Relaxed structures from a DFT study of a free-standing (011) film of 8 cation layers cut from monoclinic (P21/c) Hf0.5Zr0.5O2; Hf and Zr in alternate planes, at +1.5% biaxial strain, bare

They can include metastable forms, forms that only their symmetry keeps from distorting, and reference structures, such as a clean host or a free molecule. Many lattices were held, and may come from another functional. Learned potentials proposed many of the starting structures, and made any amorphous part.

A bulk crystal (2 Hf, 8 O and 2 Zr atoms), relaxed in r2SCAN+rVV10 with the lattice of the film's plane held:
12
Lattice="5.1839 0 0 0.8545 7.4711 0 -0.0271 3.702 3.6402" pbc="T T T"
O 0.497 1.189 0.054
Zr 1.66 2.791 0.603
O 2.776 4.785 0.853
Hf 2.11 6.836 0.906
O 3.677 8.337 1.028
O 5.107 3.776 1.167
O 0.88 7.388 2.45
O 2.335 2.833 2.64
Zr 3.905 4.342 2.739
O 3.234 6.418 2.783
Hf 4.347 8.387 3.042
O 5.539 9.956 3.577

A film (8 Hf, 32 O and 8 Zr atoms), relaxed in r2SCAN+rVV10:
48
Lattice="5.1839 0 0 0.8545 7.4711 0 0 0 27.4" pbc="T T F"
O 4.129 7.336 7.023
O 0.685 2.714 7.272
O 1.521 6.282 7.412
Zr 2.029 4.251 7.627
Hf 1.694 0.8 7.714
O 2.985 2.402 8.084
O 3.913 4.752 8.206
Zr 4.972 6.507 8.621
O 5.231 0.895 9.114
Hf 4.633 2.928 9.12
O 1.013 4.443 9.307
O 2.444 0.045 9.437
O 3.349 3.492 10.66
O 5.664 6.408 10.87
Zr 1.158 0.448 11.007
O 0.529 2.534 11.03
Hf 1.643 4.518 11.333
O 2.851 6.08 11.776
O 2.913 1.018 11.987
Zr 4.094 2.611 12.471
O 5.221 4.593 12.749
Hf 4.568 6.654 12.759
O 0.078 0.681 12.915
O 2.398 3.646 13.068
O 3.287 7.142 14.314
O 4.776 2.639 14.523
Zr 1.143 4.141 14.654
O 5.67 6.228 14.656
Hf 0.752 0.718 14.943
O 1.965 2.28 15.415
O 2.882 4.682 15.629
Zr 4.052 6.283 16.067
O 4.327 0.823 16.372
Hf 3.693 2.868 16.419
O 5.236 4.365 16.574
O 2.342 7.305 16.722
O 2.401 3.275 17.972
O 4.691 6.341 18.099
Zr 0.219 0.402 18.305
O 4.799 2.45 18.305
Hf 0.729 4.287 18.752
O 1.819 5.99 19.157
O 1.869 0.889 19.347
Zr 3.151 2.531 19.741
Hf 3.681 6.521 19.758
O 4.224 4.545 20.005
O 4.17 0.562 20.153
O 1.564 3.445 20.377
